Relaxed structures: Pnma LaInO3(110) on R-3m Sb2Te3(0001)

2 cells of LaInO3(110) on 7 of Sb2Te3(0001), with [1-1-1] along [41-50]; the film is strained by −1.0% and −3.3% in the plane and +2.0% along its normal. The learned potential PET-MAD placed the film on the substrate, for up to three pairs of terminations. DFT then relaxed up to 6 Å on each side of the interface, with the rest of the substrate held and the rest of the film rigid, and the same atoms of each slab alone.

The interface (32 In, 32 La, 96 O, 42 Sb and 63 Te atoms), relaxed in r2SCAN+rVV10:
265
Lattice="-2.141 11.1251 0 -8.5641 -7.4168 0 0 0 64" pbc="T T F"
Te -6.418 -3.708 6.711
Te -8.559 0 6.711
Te -4.277 0 6.711
Te -10.7 3.709 6.711
Te -6.418 3.709 6.711
Te -2.136 3.709 6.711
Te -4.277 7.417 6.711
Sb -8.56 -2.469 8.402
Sb -4.278 -2.469 8.402
Sb -6.419 1.239 8.402
Sb -2.137 1.239 8.402
Sb -8.56 4.948 8.402
Sb -4.278 4.948 8.402
Sb -2.137 8.656 8.402
Te -8.562 -4.942 10.375
Te -6.421 -1.234 10.375
Te -2.139 -1.234 10.375
Te -8.562 2.474 10.375
Te -4.28 2.474 10.375
Te -6.421 6.183 10.375
Te -2.139 6.183 10.375
Sb -6.423 -3.708 12.342
Sb -8.564 0 12.342
Sb -4.282 0 12.342
Sb 0 0 12.342
Sb -6.423 3.708 12.342
Sb -2.141 3.708 12.342
Sb -4.282 7.417 12.342
Te -8.564 -2.472 14.043
Te -4.282 -2.472 14.043
Te -6.423 1.236 14.043
Te -2.141 1.236 14.043
Te -8.564 4.944 14.043
Te -4.282 4.944 14.043
Te -2.141 8.653 14.043
Te -8.564 -4.945 17.072
Te -6.423 -1.236 17.072
Te -2.141 -1.236 17.072
Te -8.564 2.472 17.072
Te -4.282 2.472 17.072
Te -6.423 6.181 17.072
Te -2.141 6.181 17.072
Sb -6.423 -3.708 18.773
Sb -8.564 0 18.773
Sb -4.282 0 18.773
Sb 0 0 18.773
Sb -6.423 3.708 18.773
Sb -2.141 3.708 18.773
Sb -4.282 7.417 18.773
Te -8.564 -2.472 20.747
Te -4.282 -2.472 20.747
Te -6.423 1.236 20.747
Te -2.141 1.236 20.747
Te -8.564 4.944 20.747
Te -4.282 4.944 20.747
Te -2.141 8.653 20.747
Sb -8.564 -4.945 22.721
Sb -6.423 -1.236 22.721
Sb -2.141 -1.236 22.721
Sb -8.564 2.472 22.721
Sb -4.282 2.472 22.721
Sb -6.423 6.181 22.721
Sb -2.141 6.181 22.721
Te -6.423 -3.708 24.422
Te -8.564 0 24.422
Te -4.282 0 24.422
Te 0 0 24.422
Te -6.423 3.708 24.422
Te -2.141 3.708 24.422
Te -4.282 7.417 24.422
Te -8.564 -2.472 27.451
Te -4.282 -2.472 27.451
Te -6.423 1.236 27.451
Te -2.141 1.236 27.451
Te -8.564 4.944 27.451
Te -4.282 4.944 27.451
Te -2.141 8.653 27.451
Sb -8.564 -4.945 29.152
Sb -6.423 -1.236 29.152
Sb -2.141 -1.236 29.152
Sb -8.564 2.472 29.152
Sb -4.282 2.472 29.152
Sb -6.423 6.181 29.152
Sb -2.141 6.181 29.152
Te -6.442 -3.725 31.139
Te -8.545 -0.011 31.129
Te -4.286 -0.011 31.109
Te -0.018 -0.011 31.124
Te -4.264 7.411 31.135
Te -6.426 3.729 31.162
Te -2.155 3.71 31.159
Sb -4.319 -2.463 33.033
Sb -8.622 -2.433 33.102
Sb -2.14 1.224 33.112
Sb -6.444 1.374 33.143
Sb -2.125 8.679 33.145
Sb -8.538 4.932 33.169
Sb -4.249 4.944 33.154
Te -6.426 -1.188 34.736
Te -8.595 -4.944 34.825
Te -2.145 -1.308 34.771
Te -6.455 6.165 34.817
Te -8.551 2.487 34.904
Te -4.277 2.482 34.872
Te -2.136 6.195 34.861
O -10.24 3.193 37.439
La -5.732 -2.932 37.614
La -1.508 0.721 37.607
O -5.719 7.22 37.744
O -3.151 -0.883 37.82
O -7.247 -4.622 37.873
O -7.746 -1.785 38.178
O -3.463 1.965 38.182
In -8.759 -3.473 38.876
In -4.531 0.289 38.886
In -9.832 1.932 38.905
In -5.514 5.666 38.951
O -0.859 1.93 39.509
O -5.183 -1.768 39.553
La -6.926 -5.966 39.834
La -2.697 -2.29 39.762
O -6.221 1.006 39.769
O -1.863 4.714 39.8
O -9.742 0.321 40.11
O -5.462 3.999 40.06
O -2.87 10.113 40.11
O -8.493 2.92 40.174
O -7.106 6.377 40.205
La -7.63 -0.753 40.282
La -3.321 2.99 40.282
O -4.192 6.615 40.258
O -3.293 0.316 40.638
O -7.559 -3.433 40.661
In -6.644 2.553 41.158
In -2.342 6.266 41.18
In -5.578 -3.027 41.336
In -1.306 0.669 41.308
O -7.888 -6.37 41.969
O -3.592 -2.642 41.964
La -9.878 2.088 42.242
O -6.239 -1.266 42.294
O -1.957 2.425 42.289
La -5.586 5.793 42.263
O -9.167 -1.459 42.425
O -4.896 2.259 42.414
O -7.707 1.229 42.541
O -3.408 4.928 42.551
O -7.129 4.059 42.668
O -2.824 7.771 42.701
La -8.611 -3.722 42.791
La -4.318 -0.009 42.783
O -1.675 -0.517 43.048
O -5.961 -4.225 43.061
In -7.677 -0.585 43.709
In -3.395 3.124 43.709
In -8.748 4.978 43.711
In -4.466 8.686 43.711
O -9.392 3.046 44.386
O -5.11 6.755 44.386
O -8.239 -5.224 44.717
O -3.957 -1.516 44.717
La -6.793 2.571 44.672
La -2.511 6.279 44.672
O -7.618 -2.366 44.9
O -3.336 1.342 44.9
O -6.19 0.312 44.974
O -1.908 4.02 44.974
La -5.458 -3.28 45.203
O -9.118 0.11 45.151
La -1.175 0.428 45.203
O -4.835 3.818 45.151
O -7.512 5.206 45.488
O -3.23 8.915 45.488
In -8.718 -3.711 46.165
In -4.436 -0.002 46.165
In -9.788 1.854 46.163
In -5.506 5.562 46.163
O -7.782 2.206 46.842
O -3.5 5.914 46.842
La -7.698 -0.428 47.128
La -3.416 3.28 47.128
O -10.459 3.596 47.176
O -6.177 7.304 47.176
O -6.965 -4.025 47.357
O -5.539 -1.343 47.429
O -2.683 -0.317 47.357
O -1.257 2.365 47.429
O -9.196 -2.197 47.615
O -4.914 1.511 47.615
La -8.5 4.842 47.659
La -4.218 8.55 47.659
O -5.901 4.368 47.944
O -1.619 8.077 47.944
In -5.475 -3.126 48.62
In -1.193 0.582 48.62
In -6.547 2.436 48.622
In -2.265 6.145 48.622
O -7.191 0.504 49.297
O -2.909 4.213 49.297
La -8.874 -3.679 49.584
La -4.592 0.029 49.584
O -8.179 3.359 49.628
O -3.897 7.068 49.628
O -7.557 6.217 49.812
O -3.275 9.925 49.812
O -8.271 -5.938 49.886
O -3.988 -2.23 49.886
O -6.916 -2.432 50.063
O -2.634 1.277 50.063
La -9.679 1.595 50.114
La -5.397 5.303 50.114
O -9.593 -1.044 50.4
O -5.311 2.664 50.4
In -7.587 -0.688 51.075
In -3.305 3.02 51.075
In -8.658 4.873 51.077
In -4.375 8.581 51.077
O -5.583 -0.331 51.709
O -1.301 3.377 51.709
La -5.478 -3.009 51.991
La -1.196 0.7 51.991
O -8.273 1.065 52.08
O -3.991 4.773 52.08
O -6.881 4.595 52.252
O -2.599 8.304 52.252
O -9.737 3.517 52.359
O -5.455 7.226 52.359
O -7.003 -4.726 52.493
O -2.721 -1.018 52.493
La -6.327 2.314 52.528
La -2.045 6.023 52.528
O -7.971 -1.915 52.835
O -3.689 1.793 52.835
In -8.656 -3.828 53.463
In -4.373 -0.119 53.463
In -9.674 1.75 53.613
In -5.392 5.458 53.613
O -5.027 -2.035 54.12
O -0.745 1.673 54.12
O -6.042 0.699 54.515
O -1.76 4.408 54.515
La -8.788 4.964 54.491
La -4.506 8.672 54.491
O -9.59 -0.137 54.56
O -5.308 3.572 54.56
O -8.078 2.713 54.712
O -3.796 6.421 54.712
La -7.497 -1.091 55.044
La -3.215 2.617 55.044
O -6.868 6.146 54.983
O -2.586 9.854 54.983
O -7.355 -3.601 55.289
O -3.073 0.107 55.289
In -6.448 2.343 55.82
In -2.166 6.051 55.82
In -5.201 -3.212 55.889
In -0.919 0.497 55.889
O -7.661 -6.14 56.611
O -3.379 -2.431 56.611
O -6.1 -1.625 56.967
O -1.818 2.083 56.967
O -9.294 -1.922 57.062
O -5.012 1.787 57.062
La -8.513 -4.064 57.258
La -4.231 -0.356 57.258

The strained slab of Pnma LaInO3(110) alone (32 In, 32 La and 96 O atoms), relaxed in r2SCAN+rVV10:
160
Lattice="-2.141 11.1251 0 -8.5641 -7.4168 0 0 0 33.6" pbc="T T F"
La -5.79 -2.942 6.989
La -1.512 0.758 6.992
O -10.181 3.396 7.061
O -5.893 7.112 7.07
O -7.361 -4.586 7.215
O -3.091 -0.88 7.212
O -7.753 -1.762 7.576
O -3.472 1.947 7.576
In -8.793 -3.447 8.288
In -4.514 0.263 8.29
In -9.855 1.937 8.352
In -5.573 5.646 8.354
O -5.185 -1.796 8.919
O -0.901 1.913 8.916
La -6.995 -6.006 9.17
La -2.715 -2.3 9.169
O -6.199 0.992 9.181
O -1.912 4.701 9.182
O -9.757 0.282 9.479
O -5.475 3.988 9.476
O -8.502 2.901 9.62
O -7.169 6.335 9.601
O -4.22 6.608 9.623
O -2.89 10.046 9.595
La -7.629 -0.747 9.691
La -3.345 2.964 9.69
O -7.584 -3.431 10.049
O -3.302 0.279 10.047
In -6.652 2.541 10.57
In -2.369 6.25 10.571
In -5.601 -3.06 10.725
In -1.319 0.648 10.723
O -7.896 -6.378 11.357
O -3.613 -2.669 11.357
O -6.252 -1.297 11.69
La -9.892 2.065 11.661
O -1.97 2.411 11.69
La -5.61 5.772 11.662
O -9.187 -1.477 11.817
O -4.905 2.232 11.816
O -7.714 1.198 11.936
O -3.431 4.906 11.936
O -7.129 4.034 12.096
O -2.846 7.743 12.097
La -8.619 -3.742 12.19
La -4.336 -0.033 12.19
O -5.978 -4.244 12.462
O -1.696 -0.536 12.461
In -7.693 -0.607 13.109
In -3.41 3.102 13.109
In -8.764 4.956 13.111
In -4.482 8.664 13.111
O -9.408 3.024 13.786
O -5.126 6.733 13.786
O -8.255 -5.246 14.117
O -3.973 -1.538 14.117
La -6.809 2.549 14.072
La -2.527 6.257 14.072
O -7.633 -2.388 14.3
O -3.351 1.32 14.3
O -6.206 0.29 14.374
O -1.924 3.998 14.374
La -5.473 -3.302 14.603
O -9.133 0.088 14.551
La -1.191 0.406 14.603
O -4.851 3.796 14.551
O -7.528 5.184 14.888
O -3.246 8.893 14.888
In -8.734 -3.733 15.566
In -4.452 -0.024 15.566
In -9.804 1.832 15.564
In -5.522 5.54 15.564
O -7.798 2.184 16.242
O -3.516 5.892 16.242
La -7.713 -0.45 16.529
La -3.431 3.258 16.529
O -10.475 3.574 16.576
O -6.193 7.282 16.576
O -6.981 -4.047 16.758
O -5.555 -1.365 16.83
O -2.699 -0.339 16.758
O -1.273 2.343 16.83
O -9.212 -2.219 17.015
O -4.93 1.489 17.015
La -8.516 4.82 17.059
La -4.234 8.528 17.059
O -5.917 4.346 17.344
O -1.635 8.055 17.344
In -5.491 -3.148 18.021
In -1.209 0.56 18.021
In -6.563 2.414 18.022
In -2.281 6.123 18.022
O -7.206 0.482 18.698
O -2.924 4.191 18.698
La -8.89 -3.701 18.984
La -4.608 0.007 18.984
O -8.195 3.337 19.029
O -3.913 7.046 19.029
O -7.573 6.195 19.212
O -3.291 9.903 19.212
O -8.286 -5.96 19.286
O -4.004 -2.252 19.286
O -6.932 -2.454 19.463
O -2.65 1.255 19.463
La -9.695 1.573 19.515
La -5.413 5.281 19.515
O -9.608 -1.066 19.8
O -5.326 2.642 19.8
In -7.603 -0.71 20.475
In -3.321 2.998 20.475
In -8.673 4.851 20.477
In -4.391 8.559 20.477
O -5.599 -0.353 21.11
O -1.317 3.355 21.11
La -5.494 -3.031 21.392
La -1.212 0.678 21.392
O -8.289 1.043 21.48
O -4.006 4.751 21.48
O -6.897 4.573 21.653
O -2.615 8.282 21.653
O -9.752 3.495 21.76
O -5.47 7.204 21.76
O -7.018 -4.748 21.893
O -2.736 -1.04 21.893
La -6.343 2.292 21.928
La -2.061 6.001 21.928
O -7.987 -1.937 22.235
O -3.705 1.771 22.235
In -8.671 -3.85 22.863
In -4.389 -0.141 22.863
In -9.69 1.728 23.013
In -5.408 5.436 23.013
O -5.043 -2.057 23.52
O -0.76 1.651 23.52
O -6.057 0.677 23.916
O -1.775 4.386 23.916
La -8.804 4.942 23.891
La -4.522 8.65 23.891
O -9.606 -0.159 23.961
O -5.324 3.55 23.961
O -8.094 2.691 24.113
O -3.812 6.399 24.113
La -7.513 -1.113 24.444
La -3.231 2.595 24.444
O -6.883 6.124 24.384
O -2.601 9.832 24.384
O -7.371 -3.623 24.689
O -3.089 0.085 24.689
In -6.464 2.321 25.22
In -2.182 6.029 25.22
In -5.216 -3.234 25.289
In -0.935 0.475 25.289
O -7.676 -6.162 26.011
O -3.394 -2.453 26.011
O -6.116 -1.647 26.367
O -1.833 2.061 26.367
O -9.31 -1.944 26.462
O -5.028 1.765 26.462
La -8.529 -4.086 26.658
La -4.247 -0.378 26.658

The interface (32 In, 32 La, 96 O, 42 Sb and 63 Te atoms), relaxed in r2SCAN+rVV10:
265
Lattice="-2.141 11.1251 0 -8.5641 -7.4168 0 0 0 64" pbc="T T F"
Te -6.418 -3.708 6.973
Te -8.559 0 6.973
Te -4.277 0 6.973
Te -10.7 3.709 6.973
Te -6.418 3.709 6.973
Te -2.136 3.709 6.973
Te -4.277 7.417 6.973
Sb -8.56 -2.469 8.665
Sb -4.278 -2.469 8.665
Sb -6.419 1.239 8.665
Sb -2.137 1.239 8.665
Sb -8.56 4.948 8.665
Sb -4.278 4.948 8.665
Sb -2.137 8.656 8.665
Te -8.562 -4.942 10.637
Te -6.421 -1.234 10.637
Te -2.139 -1.234 10.637
Te -8.562 2.474 10.637
Te -4.28 2.474 10.637
Te -6.421 6.183 10.637
Te -2.139 6.183 10.637
Sb -6.423 -3.708 12.604
Sb -8.564 0 12.604
Sb -4.282 0 12.604
Sb 0 0 12.604
Sb -6.423 3.708 12.604
Sb -2.141 3.708 12.604
Sb -4.282 7.417 12.604
Te -8.564 -2.472 14.305
Te -4.282 -2.472 14.305
Te -6.423 1.236 14.305
Te -2.141 1.236 14.305
Te -8.564 4.944 14.305
Te -4.282 4.944 14.305
Te -2.141 8.653 14.305
Te -8.564 -4.945 17.334
Te -6.423 -1.236 17.334
Te -2.141 -1.236 17.334
Te -8.564 2.472 17.334
Te -4.282 2.472 17.334
Te -6.423 6.181 17.334
Te -2.141 6.181 17.334
Sb -6.423 -3.708 19.035
Sb -8.564 0 19.035
Sb -4.282 0 19.035
Sb 0 0 19.035
Sb -6.423 3.708 19.035
Sb -2.141 3.708 19.035
Sb -4.282 7.417 19.035
Te -8.564 -2.472 21.009
Te -4.282 -2.472 21.009
Te -6.423 1.236 21.009
Te -2.141 1.236 21.009
Te -8.564 4.944 21.009
Te -4.282 4.944 21.009
Te -2.141 8.653 21.009
Sb -8.564 -4.945 22.983
Sb -6.423 -1.236 22.983
Sb -2.141 -1.236 22.983
Sb -8.564 2.472 22.983
Sb -4.282 2.472 22.983
Sb -6.423 6.181 22.983
Sb -2.141 6.181 22.983
Te -6.423 -3.708 24.684
Te -8.564 0 24.684
Te -4.282 0 24.684
Te 0 0 24.684
Te -6.423 3.708 24.684
Te -2.141 3.708 24.684
Te -4.282 7.417 24.684
Te -8.564 -2.472 27.713
Te -4.282 -2.472 27.713
Te -6.423 1.236 27.713
Te -2.141 1.236 27.713
Te -8.564 4.944 27.713
Te -4.282 4.944 27.713
Te -2.141 8.653 27.713
Sb -8.564 -4.945 29.414
Sb -6.423 -1.236 29.414
Sb -2.141 -1.236 29.414
Sb -8.564 2.472 29.414
Sb -4.282 2.472 29.414
Sb -6.423 6.181 29.414
Sb -2.141 6.181 29.414
Te -6.416 -3.719 31.421
Te -8.562 0.009 31.357
Te -4.29 -0.01 31.387
Te -0.005 -0.002 31.427
Te -2.197 3.693 31.404
Te -6.418 3.76 31.406
Te -4.246 7.422 31.355
Sb -8.636 -2.466 33.283
Sb -4.277 -2.476 33.278
Sb -6.431 1.345 33.298
Sb -2.072 1.205 33.394
Sb -8.578 4.906 33.452
Sb -4.269 4.943 33.464
Sb -2.159 8.644 33.489
Te -6.44 -1.203 34.8
Te -8.555 -4.904 35.05
Te -2.1 -1.26 35.14
Te -8.552 2.449 35.139
Te -4.316 2.506 35.078
Te -6.472 6.186 35.141
Te -2.114 6.17 35.153
O -3.809 0.226 37.288
O -7.655 -3.8 37.726
La -1.933 1.37 37.742
O -8.134 -6.806 37.752
O -2.481 3.602 37.824
La -6.003 -2.235 37.873
O -6.941 -0.118 37.875
O -3.636 -2.874 37.969
In -5.187 0.784 38.647
In -9.319 -3.053 38.706
In -6.038 6.415 38.713
In -1.937 10.016 38.739
O -6.41 4.482 39.115
O -2.107 8.078 39.187
La -7.119 -5.583 39.6
O -1.479 -0.215 39.64
O -5.554 -3.862 39.741
La -8.314 0.278 39.723
La -4.01 3.991 39.695
O -3.583 1.712 39.893
O -7.882 -2.022 39.979
O -5.068 -0.935 39.96
O -0.652 2.662 40.003
La -2.967 -1.91 40.122
O -6.41 1.678 40.086
O -2.093 5.271 40.119
O -9.109 2.988 40.303
O -4.756 6.617 40.384
In -7.128 3.405 41.019
In -1.787 1.316 41.142
In -2.788 7.038 41.058
In -6.113 -2.365 41.178
O -9.407 -0.068 41.832
O -5.155 3.706 41.801
O -7.869 5.118 41.961
O -3.508 8.783 42.024
La -9.34 -2.764 42.107
La -5.063 1.021 42.06
O -4.295 -2.646 42.289
O -2.955 0.044 42.359
O -8.719 -6.381 42.49
O -7.175 -3.559 42.531
O -6.54 -0.745 42.525
O -2.33 2.914 42.48
La -10.094 2.573 42.609
La -5.849 6.23 42.592
O -7.537 2.114 42.819
O -3.237 5.797 42.851
In -7.091 -5.421 43.547
In -2.809 -1.713 43.547
In -8.163 0.142 43.548
In -3.881 3.85 43.548
O -8.806 -1.79 44.223
O -4.524 1.918 44.223
La -6.207 -2.266 44.51
La -1.925 1.443 44.51
O -9.795 1.065 44.554
O -5.513 4.773 44.554
O -9.173 3.922 44.738
O -4.891 7.631 44.738
O -5.604 -4.525 44.812
O -1.322 -0.816 44.812
O -8.532 -4.726 44.989
O -4.25 -1.018 44.989
La -7.013 3.008 45.04
La -2.731 6.717 45.04
O -6.926 0.37 45.326
O -2.644 4.078 45.326
In -9.203 -2.983 46.001
In -4.921 0.725 46.001
In -10.273 2.578 46.003
In -5.991 6.287 46.003
O -7.196 -2.631 46.68
O -2.914 1.078 46.68
La -7.112 -5.265 46.966
La -2.83 -1.557 46.966
O -5.591 2.468 47.014
O -1.309 6.176 47.014
O -8.521 2.264 47.195
O -4.238 5.972 47.195
O -7.094 4.946 47.267
O -2.812 8.654 47.267
O -8.61 -7.034 47.453
O -4.328 -3.325 47.453
La -7.914 0.005 47.496
La -3.632 3.714 47.496
O -5.316 -0.468 47.782
O -1.034 3.24 47.782
In -5.961 -2.4 48.46
In -1.679 1.308 48.46
In -7.031 3.162 48.458
In -2.749 6.871 48.458
O -6.605 -4.332 49.135
O -2.323 -0.624 49.135
La -10.429 2.609 49.422
La -6.147 6.318 49.422
O -7.593 -1.477 49.466
O -3.311 2.231 49.466
O -6.971 1.38 49.649
O -2.689 5.089 49.649
O -9.826 0.35 49.723
O -5.544 4.059 49.723
O -8.472 3.857 49.9
O -4.19 7.565 49.9
La -9.094 -3.242 49.952
La -4.811 0.466 49.952
O -4.725 -2.172 50.237
O -0.443 1.536 50.237
In -7.001 -5.525 50.913
In -2.719 -1.816 50.913
In -8.072 0.036 50.915
In -3.79 3.745 50.915
O -7.104 5.945 51.613
O -2.822 9.653 51.613
La -7.046 3.336 51.844
La -2.764 7.045 51.844
O -7.668 -3.798 51.922
O -3.385 -0.09 51.922
O -6.278 -0.327 51.984
O -1.996 3.381 51.984
O -9.206 -1.31 52.175
O -4.924 2.399 52.175
La -5.709 -2.574 52.395
La -1.427 1.135 52.395
O -8.469 1.519 52.462
O -4.187 5.227 52.462
O -9.485 4.384 52.642
O -5.203 8.093 52.642
In -9.183 -3.143 53.304
In -4.901 0.566 53.304
In -10.082 2.485 53.411
In -5.8 6.194 53.411
O -6.516 4.283 54.072
O -2.234 7.991 54.072
O -5.284 -3.994 54.355
O -1.001 -0.286 54.355
O -7.665 -2.274 54.508
O -4.787 -1.245 54.5
La -8.317 -0.077 54.504
O -3.383 1.434 54.508
O -0.505 2.463 54.5
La -4.035 3.632 54.504
La -6.867 -5.701 54.784
La -2.585 -1.993 54.784
O -6.371 1.133 54.77
O -2.089 4.841 54.77
O -8.95 2.98 55.295
O -4.667 6.688 55.295
In -6.989 2.941 55.653
In -2.707 6.65 55.653
In -5.98 -2.605 55.807
In -1.698 1.104 55.807
O -9.5 -0.748 56.547
O -5.218 2.961 56.547
O -7.052 -4.241 56.609
O -2.77 -0.533 56.609
La -9.08 -3.183 56.678
La -4.798 0.526 56.678
O -6.304 -1.05 57.048
O -2.022 2.658 57.048

The strained slab of Pnma LaInO3(110) alone (32 In, 32 La and 96 O atoms), relaxed in r2SCAN+rVV10:
160
Lattice="-2.141 11.1251 0 -8.5641 -7.4168 0 0 0 33.6" pbc="T T F"
O -3.801 0.341 6.899
O -7.703 -3.787 7.341
O -8.185 -6.839 7.382
La -6.058 -2.234 7.436
La -1.946 1.408 7.352
O -6.948 -0.142 7.493
O -2.51 3.623 7.484
O -3.713 -2.898 7.574
In -5.195 0.78 8.271
In -9.346 -3.049 8.366
In -6.078 6.438 8.416
In -1.979 10.019 8.43
O -6.456 4.502 8.755
O -2.111 8.072 8.84
La -7.146 -5.582 9.176
O -1.534 -0.211 9.28
La -4.035 3.988 9.331
O -5.623 -3.827 9.355
La -8.313 0.285 9.369
O -7.919 -2.008 9.623
O -5.102 -0.937 9.572
O -3.606 1.723 9.55
O -0.667 2.648 9.633
O -6.423 1.702 9.705
La -3.011 -1.899 9.769
O -2.128 5.265 9.788
O -9.132 3.004 9.961
O -4.781 6.645 10.049
In -7.152 3.42 10.667
In -2.802 7.048 10.71
In -6.145 -2.352 10.81
In -1.807 1.321 10.784
O -5.174 3.722 11.446
O -9.419 -0.052 11.475
O -7.884 5.139 11.604
La -5.082 1.041 11.697
O -3.527 8.8 11.662
La -9.361 -2.758 11.763
O -4.314 -2.63 11.919
O -2.983 0.048 11.997
O -8.748 -6.371 12.148
O -2.349 2.922 12.128
O -7.191 -3.54 12.184
O -6.559 -0.727 12.156
La -5.872 6.244 12.248
La -10.116 2.587 12.258
O -7.55 2.126 12.46
O -3.253 5.81 12.503
In -7.108 -5.409 13.19
In -2.826 -1.701 13.19
In -8.179 0.154 13.191
In -3.897 3.862 13.191
O -8.823 -1.778 13.866
O -4.541 1.93 13.866
La -6.224 -2.254 14.153
O -9.811 1.077 14.198
La -1.942 1.455 14.153
O -5.529 4.785 14.198
O -9.19 3.934 14.381
O -4.907 7.643 14.381
O -5.621 -4.513 14.455
O -1.339 -0.804 14.455
O -8.549 -4.714 14.632
O -4.266 -1.006 14.632
La -7.029 3.02 14.683
La -2.747 6.729 14.683
O -6.943 0.382 14.969
O -2.661 4.09 14.969
In -9.219 -2.971 15.644
In -4.937 0.737 15.644
In -10.29 2.59 15.646
In -6.008 6.299 15.646
O -7.213 -2.619 16.323
O -2.931 1.09 16.323
La -7.128 -5.253 16.609
La -2.846 -1.544 16.609
O -5.608 2.48 16.657
O -1.326 6.188 16.657
O -8.537 2.276 16.838
O -4.255 5.984 16.838
O -7.111 4.958 16.91
O -2.829 8.666 16.91
O -8.627 -7.022 17.096
O -4.345 -3.313 17.096
La -7.931 0.018 17.14
La -3.649 3.726 17.14
O -5.332 -0.456 17.425
O -1.05 3.252 17.425
In -5.978 -2.388 18.103
In -1.696 1.32 18.103
In -7.047 3.174 18.101
In -2.765 6.883 18.101
O -6.622 -4.32 18.778
O -2.339 -0.612 18.778
O -7.61 -1.465 19.109
O -3.328 2.243 19.109
La -10.446 2.621 19.065
La -6.164 6.33 19.065
O -6.988 1.392 19.293
O -2.706 5.101 19.293
O -9.843 0.362 19.367
O -5.561 4.071 19.367
O -8.488 3.869 19.544
O -4.206 7.577 19.544
La -9.11 -3.23 19.595
La -4.828 0.479 19.595
O -4.742 -2.16 19.881
O -0.46 1.548 19.881
In -7.018 -5.513 20.556
In -2.736 -1.804 20.556
In -8.088 0.048 20.558
In -3.806 3.757 20.558
O -7.121 5.957 21.257
O -2.839 9.665 21.257
La -7.063 3.349 21.488
La -2.781 7.057 21.488
O -7.684 -3.786 21.566
O -6.295 -0.315 21.628
O -3.402 -0.078 21.566
O -2.012 3.393 21.628
O -9.223 -1.298 21.819
O -4.941 2.411 21.819
La -5.726 -2.561 22.039
La -1.444 1.147 22.039
O -8.486 1.531 22.105
O -4.204 5.239 22.105
O -9.502 4.396 22.285
O -5.22 8.105 22.285
In -9.199 -3.131 22.947
In -4.917 0.578 22.947
In -10.098 2.497 23.054
In -5.816 6.206 23.054
O -6.533 4.295 23.715
O -2.251 8.003 23.715
O -5.3 -3.982 23.998
O -1.018 -0.274 23.998
O -4.804 -1.233 24.143
La -8.333 -0.065 24.147
O -0.522 2.476 24.143
La -4.051 3.644 24.147
O -7.682 -2.262 24.151
O -3.4 1.446 24.151
La -6.884 -5.689 24.427
La -2.602 -1.981 24.427
O -6.388 1.145 24.414
O -2.106 4.853 24.414
O -8.966 2.992 24.938
O -4.684 6.7 24.938
In -7.006 2.953 25.296
In -2.724 6.662 25.296
In -5.997 -2.593 25.451
In -1.715 1.116 25.451
O -9.516 -0.736 26.19
O -5.234 2.973 26.19
O -7.069 -4.229 26.253
La -9.096 -3.171 26.321
O -2.787 -0.521 26.253
La -4.814 0.538 26.321
O -6.321 -1.038 26.692
O -2.039 2.67 26.692
